Relaxed structures: Fm-3m HfO2(110) on R-3c NdAlO3(01-12)

3 cells of HfO2(110) on 2 of NdAlO3(01-12), with [001] along [01-1-1]; the film is strained by +4.7% and −0.5% in the plane and −0.7% along its normal. The learned potential PET-MAD placed the film on the substrate, for up to three pairs of terminations. DFT then relaxed up to 6 Å on each side of the interface, with the rest of the substrate held and the rest of the film rigid, and the same atoms of each slab alone.

The interface (20 Al, 33 Hf, 20 Nd and 126 O atoms), relaxed in r2SCAN+rVV10:
199
Lattice="5.2762 0 0 0 10.6328 0 0 0 51.84" pbc="T T F"
O 5.146 0.335 6.53
O 5.146 5.652 6.53
Nd 5.147 2.441 6.798
Nd 5.147 7.758 6.798
O 1.159 3.875 8.315
O 3.82 3.905 8.306
Al 5.14 5.244 8.326
O 1.159 9.191 8.315
O 3.82 9.221 8.306
Al 5.14 10.561 8.326
O 1.202 1.379 8.591
O 3.838 1.403 8.597
O 1.202 6.695 8.591
O 3.838 6.719 8.597
Al 2.506 2.703 8.668
Al 2.506 8.02 8.668
Nd 2.489 0.046 10.287
O 5.16 5.121 10.335
Nd 2.489 5.363 10.287
O 5.16 10.437 10.335
Nd 5.133 2.658 10.405
O 2.519 2.876 10.448
Nd 5.133 7.974 10.405
O 2.519 8.192 10.448
O 3.74 1.217 12.114
O 1.109 1.426 12.127
O 3.74 6.533 12.114
O 1.109 6.743 12.127
Al 5.155 0 12.291
Al 2.517 2.658 12.291
Al 5.155 5.316 12.291
Al 2.517 7.975 12.291
O 3.962 3.862 12.468
O 1.324 4.113 12.468
O 3.962 9.178 12.468
O 1.324 9.429 12.468
Nd 2.537 0 14.164
O 5.175 0.251 14.164
O 2.537 2.408 14.164
Nd 5.175 2.658 14.164
Nd 2.537 5.316 14.164
O 5.175 5.567 14.164
O 2.537 7.724 14.164
Nd 5.175 7.975 14.164
O 1.112 3.862 15.86
O 3.75 4.113 15.86
O 1.112 9.178 15.86
O 3.75 9.429 15.86
Al 5.196 0 16.036
Al 2.558 2.658 16.036
Al 5.196 5.316 16.036
Al 2.558 7.975 16.036
O 1.365 1.204 16.213
O 4.003 1.454 16.213
O 1.365 6.52 16.213
O 4.003 6.771 16.213
Nd 2.578 0 17.909
Nd 5.216 2.658 17.909
O 2.578 2.909 17.909
O 5.216 5.066 17.909
Nd 2.578 5.316 17.909
Nd 5.216 7.975 17.909
O 2.578 8.225 17.909
O 5.216 10.382 17.909
O 3.791 1.204 19.605
O 1.152 1.454 19.605
O 3.791 6.52 19.605
O 1.152 6.771 19.605
Al 2.59 2.657 19.784
Al 5.236 5.323 19.775
Al 2.612 7.964 19.774
Al 5.239 10.629 19.782
O 1.407 4.133 19.949
O 4.056 9.163 19.945
O 4.042 3.864 19.987
O 1.43 9.423 19.99
O 5.259 5.625 21.647
O 2.619 7.643 21.644
Nd 0.041 8.018 21.585
O 0.002 0.179 21.654
O 2.518 2.469 21.671
Nd 0 2.629 21.676
Nd 2.634 5.226 21.698
Nd 2.608 0.046 21.793
O 3.966 4.041 23.297
O 3.955 9.22 23.306
Al 5.267 5.363 23.433
Al 2.679 7.873 23.418
O 1.301 9.229 23.419
O 4.035 1.437 23.497
O 1.19 3.936 23.466
Al 5.204 10.63 23.523
Al 2.647 2.701 23.59
O 1.313 1.268 23.71
O 1.356 6.62 23.779
O 4.041 6.702 23.91
Nd 0.022 2.434 25.225
Nd 0.145 8.139 25.17
O 2.851 2.899 25.4
O 4.736 10.445 25.48
O 2.304 8.378 26.348
O 4.345 5.113 26.959
Hf 3.436 10.317 27.01
O 1.751 4.97 27.135
O 1.958 1.166 27.236
O 4.49 1.659 27.349
Hf 2.945 6.631 27.338
O 4.597 8.36 27.317
Hf 2.803 3.151 27.355
Hf 0.212 4.964 28.653
O 1.23 3.147 28.775
O 1.431 6.799 28.779
Hf 0.561 1.217 28.877
O 4.255 10.28 28.925
O 3.91 3.55 29.009
O 4.041 6.642 29.047
O 1.613 10.034 29.014
Hf 0.344 8.471 29.06
O 2.202 1.399 30.615
O 4.841 1.461 30.73
O 2.171 4.922 30.825
O 4.842 4.997 30.788
O 2.035 8.414 30.85
O 4.635 8.505 30.806
Hf 3.107 10.194 30.76
Hf 3.256 3.189 30.869
Hf 3.189 6.633 30.921
Hf 0.484 1.395 32.586
O 1.803 3.167 32.586
O 4.441 3.167 32.586
Hf 0.484 4.939 32.586
O 1.803 6.711 32.586
O 4.441 6.711 32.586
Hf 0.484 8.483 32.586
O 1.803 10.256 32.586
O 4.441 10.256 32.586
O 1.803 1.395 34.355
O 4.441 1.395 34.355
Hf 3.122 3.167 34.355
O 1.803 4.939 34.355
O 4.441 4.939 34.355
Hf 3.122 6.711 34.355
O 1.803 8.483 34.355
O 4.441 8.483 34.355
Hf 3.122 10.256 34.355
Hf 0.484 1.395 36.124
O 1.803 3.167 36.124
O 4.441 3.167 36.124
Hf 0.484 4.939 36.124
O 1.803 6.711 36.124
O 4.441 6.711 36.124
Hf 0.484 8.483 36.124
O 1.803 10.256 36.124
O 4.441 10.256 36.124
O 1.803 1.395 37.892
O 4.441 1.395 37.892
Hf 3.122 3.167 37.892
O 1.803 4.939 37.892
O 4.441 4.939 37.892
Hf 3.122 6.711 37.892
O 1.803 8.483 37.892
O 4.441 8.483 37.892
Hf 3.122 10.256 37.892
Hf 0.484 1.395 39.661
O 1.803 3.167 39.661
O 4.441 3.167 39.661
Hf 0.484 4.939 39.661
O 1.803 6.711 39.661
O 4.441 6.711 39.661
Hf 0.484 8.483 39.661
O 1.803 10.256 39.661
O 4.441 10.256 39.661
Hf 3.165 3.168 41.288
Hf 3.165 6.712 41.288
Hf 3.165 10.257 41.288
O 2.144 1.396 41.368
O 2.144 4.94 41.368
O 2.144 8.485 41.368
O 4.74 1.395 41.538
O 4.74 4.939 41.538
O 4.74 8.483 41.538
O 3.697 3.167 43.289
O 3.697 6.712 43.289
O 3.697 10.256 43.289
O 0.975 3.166 43.424
O 0.975 6.71 43.424
O 0.975 10.254 43.424
Hf 5.128 1.393 43.659
Hf 5.128 4.938 43.659
Hf 5.128 8.482 43.659
Hf 2.425 3.167 44.847
Hf 2.425 6.712 44.847
Hf 2.425 10.256 44.847
O 1.29 1.394 45.228
O 3.744 1.395 45.151
O 1.29 4.939 45.228
O 3.744 4.94 45.151
O 1.29 8.483 45.228
O 3.744 8.484 45.151

The strained slab of Fm-3m HfO2(110) alone (33 Hf and 66 O atoms), relaxed in r2SCAN+rVV10:
99
Lattice="5.2762 0 0 0 10.6328 0 0 0 32" pbc="T T F"
O 1.428 1.576 6.912
O 1.428 5.12 6.912
O 1.428 8.665 6.913
O 3.885 1.576 6.987
O 3.885 5.12 6.987
O 3.885 8.664 6.987
Hf 2.57 3.348 7.291
Hf 2.57 6.892 7.291
Hf 2.57 10.437 7.291
Hf 0.005 1.576 8.471
Hf 0.005 5.12 8.471
Hf 0.005 8.664 8.471
O 1.143 3.348 8.723
O 1.143 6.892 8.723
O 1.143 10.437 8.723
O 3.868 3.348 8.832
O 3.868 6.892 8.832
O 3.868 10.437 8.832
O 4.885 1.576 10.597
O 4.886 5.12 10.597
O 4.885 8.664 10.597
O 2.289 1.577 10.755
Hf 3.309 3.349 10.825
O 2.289 5.121 10.755
Hf 3.309 6.893 10.825
O 2.289 8.665 10.755
Hf 3.309 10.438 10.825
Hf 0.623 1.577 12.463
O 1.942 3.349 12.463
O 4.58 3.349 12.463
Hf 0.623 5.121 12.463
O 1.942 6.893 12.463
O 4.58 6.893 12.463
Hf 0.623 8.665 12.463
O 1.942 10.437 12.463
O 4.58 10.437 12.463
O 1.942 1.577 14.231
O 4.58 1.577 14.231
Hf 3.261 3.349 14.231
O 1.942 5.121 14.231
O 4.58 5.121 14.231
Hf 3.261 6.893 14.231
O 1.942 8.665 14.231
O 4.58 8.665 14.231
Hf 3.261 10.437 14.231
Hf 0.623 1.577 16
O 1.942 3.349 16
O 4.58 3.349 16
Hf 0.623 5.121 16
O 1.942 6.893 16
O 4.58 6.893 16
Hf 0.623 8.665 16
O 1.942 10.437 16
O 4.58 10.437 16
O 1.942 1.577 17.769
O 4.58 1.577 17.769
Hf 3.261 3.349 17.769
O 1.942 5.121 17.769
O 4.58 5.121 17.769
Hf 3.261 6.893 17.769
O 1.942 8.665 17.769
O 4.58 8.665 17.769
Hf 3.261 10.437 17.769
Hf 0.623 1.577 19.538
O 1.942 3.349 19.538
O 4.58 3.349 19.538
Hf 0.623 5.121 19.538
O 1.942 6.893 19.538
O 4.58 6.893 19.538
Hf 0.623 8.665 19.538
O 1.942 10.437 19.538
O 4.58 10.437 19.538
O 2.283 1.578 21.245
Hf 3.304 3.349 21.165
O 2.283 5.122 21.245
Hf 3.304 6.894 21.165
O 2.283 8.666 21.245
Hf 3.304 10.438 21.165
O 4.879 1.576 21.414
O 4.879 5.121 21.414
O 4.879 8.665 21.414
O 3.836 3.349 23.166
O 3.836 6.893 23.166
O 3.836 10.437 23.166
O 1.114 3.347 23.3
O 1.114 6.891 23.3
O 1.114 10.436 23.3
Hf 5.267 1.575 23.535
Hf 5.267 5.119 23.535
Hf 5.267 8.663 23.535
Hf 2.564 3.349 24.724
Hf 2.564 6.893 24.724
Hf 2.564 10.437 24.724
O 3.882 1.577 25.027
O 3.882 5.121 25.027
O 3.882 8.665 25.027
O 1.429 1.576 25.104
O 1.429 5.12 25.104
O 1.429 8.665 25.104
